Relaxed surfaces of Au7Cs3 (Cmmm)

Miller indices refer to the conventional cell with roughly a = 5.7 Å, b = 13.4 Å, c = 7.3 Å. A slab's termination, or an adsorbate's site, needn't be the most stable one. Unless it was free, the lattice is the bulk crystal's, which may come from another functional.

A (110) slab (42 Au and 18 Cs atoms), relaxed in r2SCAN+rVV10:
60
Lattice="7.318 0 0 0 14.5204 0 0 0 32.2517" pbc="T T F"
Cs 1.394 0 8.059
Au 5.052 0 8.384
Cs 6.025 3.696 8.856
Cs 6.025 10.825 8.856
Au 3.577 1.412 10.438
Au 3.496 5.892 10.377
Au 3.496 8.628 10.377
Au 3.577 13.109 10.438
Au 2.127 3.636 10.649
Au 2.127 10.884 10.649
Au 5.757 7.26 10.956
Au 5.83 0 11.071
Au 0.852 1.414 11.343
Au 0.789 5.848 11.272
Au 0.789 8.672 11.272
Au 0.852 13.106 11.343
Cs 5.335 3.656 12.596
Cs 5.335 10.864 12.596
Au 7.068 7.26 13.449
Au 7.091 0 13.529
Cs 3.312 7.26 13.504
Cs 3.336 0 13.606
Cs 1.406 3.628 14.238
Cs 1.406 10.893 14.238
Au 5.884 5.815 15.502
Au 5.884 8.705 15.502
Au 5.901 1.441 15.577
Au 5.901 13.079 15.577
Au 4.524 3.63 16.126
Au 0.852 7.26 16.096
Au 4.524 10.89 16.126
Au 0.878 0 16.156
Au 3.147 5.819 16.675
Au 3.147 8.701 16.675
Au 3.164 1.445 16.75
Au 3.164 13.075 16.75
Cs 0.324 3.633 18.014
Cs 0.324 10.888 18.014
Cs 5.712 7.26 18.646
Cs 5.736 0 18.748
Au 1.957 7.26 18.723
Au 1.98 0 18.802
Cs 3.713 3.604 19.655
Cs 3.713 10.916 19.655
Au 0.878 5.846 20.909
Au 0.878 8.675 20.909
Au 0.941 1.412 20.98
Au 0.941 13.108 20.98
Au 3.218 7.26 21.181
Au 3.291 0 21.296
Au 6.921 3.624 21.603
Au 6.921 10.896 21.603
Au 5.471 5.848 21.814
Au 5.471 8.672 21.814
Au 5.552 1.368 21.875
Au 5.552 13.152 21.875
Cs 3.023 3.564 23.396
Cs 3.023 10.956 23.396
Au 3.996 7.26 23.868
Cs 0.336 7.26 24.192

A (110) slab (21 Au and 9 Cs atoms), relaxed in r2SCAN+rVV10 with the first 13 atoms held:
30
Lattice="7.2602 0 0 0 7.318 0 0 0 31.4001" pbc="T T F"
Cs 3.63 5.385 12.629
Cs 0 3.393 13.481
Au 0 7.052 13.481
Cs 3.63 1.401 14.332
Au 1.424 5.874 15.549
Au 5.836 5.874 15.549
Au 0 0.865 16.126
Au 3.63 4.524 16.126
Au 1.424 3.174 16.703
Au 5.836 3.174 16.703
Cs 3.63 0.329 17.92
Au 0 1.996 18.771
Cs 0 5.655 18.771
Cs 0 1.371 8.029
Au 0 5.03 8.304
Cs 3.63 5.945 8.765
Au 1.412 3.589 10.376
Au 5.848 3.589 10.376
Au 3.63 2.149 10.63
Au 0 5.849 10.992
Au 1.418 0.866 11.324
Au 5.843 0.866 11.324
Cs 3.63 3.7 19.645
Au 1.407 0.894 20.926
Au 5.853 0.894 20.926
Au 0 3.242 21.299
Au 3.63 6.877 21.52
Au 1.377 5.506 21.863
Au 5.883 5.506 21.863
Cs 3.63 2.819 23.303

A (201) slab (56 Au and 24 Cs atoms), relaxed in r2SCAN+rVV10:
80
Lattice="10.3084 0 0 3.048 20.3903 0 0 0 27.0784" pbc="T T F"
Cs 1.007 0.87 8.059
Au 6.778 3.912 8.866
Au 4.999 6.019 8.896
Au 8.142 14.207 8.911
Au 6.343 16.272 8.881
Cs 1.538 6.776 9.14
Cs 8.252 10.672 9.105
Cs 2.825 16.578 9.141
Cs 6.691 0.378 9.243
Au 4.163 3.507 9.388
Au 5.524 13.742 9.389
Au 9.252 3.587 9.67
Au 4.948 8.498 9.716
Au 10.581 13.772 9.735
Au 6.394 18.767 9.685
Au 4.871 11.262 10.239
Au 3.01 13.302 10.262
Au 3.464 1.113 10.39
Au 1.657 3.301 10.356
Cs 7.789 6.635 10.76
Cs 9.152 16.835 10.818
Au 9.941 1.569 11.405
Au 2.998 9.533 11.381
Au 11.343 11.716 11.394
Au 4.528 19.767 11.428
Au 12.284 19.488 12.021
Au 10.787 9.247 12.081
Cs 6.389 2.731 12.214
Cs 3.627 5.88 12.199
Au 5.701 9.495 12.188
Cs 7.804 12.897 12.195
Au 11.685 14.403 12.205
Cs 5.112 16.07 12.189
Au 10.212 4.204 12.265
Au 7.179 19.628 12.28
Au 8.327 9.197 12.998
Au 11.835 17.072 12.967
Au 9.847 19.386 13.013
Au 10.331 6.853 13.055
Cs 3.898 12.256 13.476
Cs 2.443 2.09 13.602
Au 6.319 7.493 14.023
Au 8.323 5.149 14.081
Au 9.851 15.351 14.065
Au 7.863 17.664 14.111
Au 6.437 10.142 14.814
Au 12.519 15.108 14.798
Cs 8.846 1.449 14.884
Au 10.949 4.851 14.89
Cs 2.715 8.466 14.879
Cs 10.261 11.615 14.864
Cs 4.278 18.667 14.889
Au 8.013 20.333 14.873
Au 5.863 5.099 14.997
Au 7.414 15.248 15.058
Au 5.307 2.63 15.684
Au 3.343 4.813 15.697
Au 6.709 12.777 15.673
Au 4.862 14.969 15.651
Cs 8.861 7.711 16.318
Cs 10.546 17.902 16.26
Au 4.685 11.045 16.722
Au 2.878 13.233 16.688
Au 3.332 1.044 16.816
Au 1.47 3.083 16.84
Au 6.069 0.574 17.344
Au 1.394 5.848 17.362
Au 7.398 10.759 17.409
Au 2.995 15.969 17.393
Au 0.818 0.604 17.69
Au 2.178 10.839 17.69
Cs 9.958 13.968 17.835
Cs 4.804 7.57 17.939
Cs 6.565 18.158 17.938
Cs 8.398 3.674 17.973
Au 8.508 0.139 18.168
Au 1.342 8.327 18.182
Au 9.872 10.434 18.212
Au 3.047 18.464 18.197
Cs 5.334 13.476 19.019

A (111) slab (21 Au and 9 Cs atoms), relaxed in r2SCAN+rVV10 with the first 12 atoms held:
30
Lattice="7.318 0 0 2.262 8.9833 0 0 0 28.8352" pbc="T T F"
Au 6.406 1.261 12.094
Au 1.397 2.752 12.466
Au 3.706 4.242 12.838
Cs 8.179 6.742 13.154
Au 6.406 3.563 13.771
Cs 3.925 1.194 14.604
Au 7.584 1.194 14.604
Au 5.056 5.686 14.604
Au 3.706 7.808 15.436
Cs 1.933 4.629 16.053
Au 6.406 7.129 16.369
Au 8.715 8.619 16.742
Cs 1.206 0.759 8.558
Au 3.69 6.038 8.738
Au 6.003 7.196 8.693
Au 8.525 6.608 9.517
Cs 6.183 3.961 9.902
Au 7.386 8.916 10.199
Au 2.388 4.344 10.422
Au 3.694 1.962 11.154
Cs 4.258 7.756 11.774
Au 1.411 1.067 17.144
Cs 5.86 3.609 17.524
Au 4.182 0.381 18.089
Au 7.82 6.963 18.749
Au 2.667 2.368 19.016
Cs 4.148 7.059 19.282
Au 1.447 4.669 19.582
Cs 6.687 1.407 20.594
Au 4.038 3.866 20.699

A (010) slab (28 Au and 12 Cs atoms), relaxed in r2SCAN+rVV10:
40
Lattice="5.7539 0 0 0 14.5204 0 0 0 29.8376" pbc="T T F"
Au 1.332 0 8.347
Au 4.421 0 8.347
Cs 0 3.508 8.852
Cs 0 11.013 8.852
Au 2.877 1.427 10.133
Au 2.877 5.928 10.115
Au 2.877 8.592 10.115
Au 2.877 13.093 10.133
Au 2.877 3.667 11.533
Cs 0 7.26 11.51
Au 2.877 10.853 11.533
Cs 0 0 11.581
Au 2.877 1.441 13.007
Au 2.877 13.08 13.007
Au 2.877 5.777 13.123
Au 2.877 8.743 13.123
Cs 0 3.627 13.661
Cs 0 10.893 13.661
Au 1.436 0 14.882
Au 4.318 0 14.882
Au 1.441 7.26 14.956
Au 4.313 7.26 14.956
Cs 2.877 3.633 16.177
Cs 2.877 10.887 16.177
Au 0 1.483 16.715
Au 0 13.037 16.715
Au 0 5.82 16.831
Au 0 8.701 16.831
Cs 2.877 0 18.327
Au 0 3.593 18.304
Cs 2.877 7.26 18.256
Au 0 10.927 18.304
Au 0 1.332 19.722
Au 0 5.833 19.705
Au 0 8.687 19.705
Au 0 13.188 19.722
Cs 2.877 3.752 20.986
Cs 2.877 10.768 20.986
Au 1.545 7.26 21.491
Au 4.209 7.26 21.491

A (100) slab (56 Au and 24 Cs atoms), relaxed in r2SCAN+rVV10 with the first 24 atoms held:
80
Lattice="13.4576 0 0 0 14.5204 0 0 0 27.8877" pbc="T T F"
Au 3.364 0 12.505
Au 10.093 0 12.505
Au 3.364 7.26 12.505
Au 10.093 7.26 12.505
Cs 0 0 13.944
Au 5.261 1.424 13.944
Au 8.197 1.424 13.944
Cs 2.166 3.63 13.944
Au 6.729 3.63 13.944
Cs 11.291 3.63 13.944
Au 5.261 5.836 13.944
Au 8.197 5.836 13.944
Cs 0 7.26 13.944
Au 5.261 8.684 13.944
Au 8.197 8.684 13.944
Cs 2.166 10.89 13.944
Au 6.729 10.89 13.944
Cs 11.291 10.89 13.944
Au 5.261 13.096 13.944
Au 8.197 13.096 13.944
Au 3.364 0 15.382
Au 10.093 0 15.382
Au 3.364 7.26 15.382
Au 10.093 7.26 15.382
Cs 2.588 10.686 7.983
Cs 10.87 10.686 7.983
Au 6.729 10.89 8.024
Cs 0 0.398 8.163
Au 5.349 13.192 8.346
Au 8.109 13.192 8.346
Au 5.362 8.579 8.354
Au 8.096 8.579 8.354
Au 3.469 7.44 9.744
Au 9.989 7.44 9.744
Au 3.444 14.377 9.697
Au 10.014 14.377 9.697
Cs 4.011 3.712 10.348
Cs 9.447 3.712 10.348
Au 0 3.658 10.936
Au 0 10.911 10.898
Cs 6.729 0.333 11.021
Au 1.411 5.944 10.993
Au 12.046 5.944 10.993
Au 1.448 13.097 11.047
Au 12.01 13.097 11.047
Au 1.461 1.404 11.063
Au 11.997 1.404 11.063
Cs 6.729 6.978 11.054
Au 1.442 8.723 11.071
Au 12.016 8.723 11.071
Cs 4.673 10.907 11.056
Cs 8.785 10.907 11.056
Au 1.442 1.463 16.817
Au 12.016 1.463 16.817
Cs 4.673 3.647 16.832
Cs 8.785 3.647 16.832
Au 1.448 5.837 16.84
Au 12.01 5.837 16.84
Au 1.461 8.664 16.825
Au 11.997 8.664 16.825
Cs 6.729 14.238 16.834
Cs 6.729 7.593 16.867
Au 1.411 13.204 16.894
Au 12.046 13.204 16.894
Au 0 3.651 16.99
Au 0 10.918 16.952
Cs 4.011 10.972 17.54
Cs 9.447 10.972 17.54
Au 3.469 0.18 18.144
Au 9.989 0.18 18.144
Au 3.444 7.117 18.191
Au 10.014 7.117 18.191
Au 5.362 1.319 19.534
Au 8.096 1.319 19.534
Au 5.349 5.931 19.542
Au 8.109 5.931 19.542
Cs 0 7.658 19.725
Cs 2.588 3.426 19.905
Cs 10.87 3.426 19.905
Au 6.729 3.629 19.864
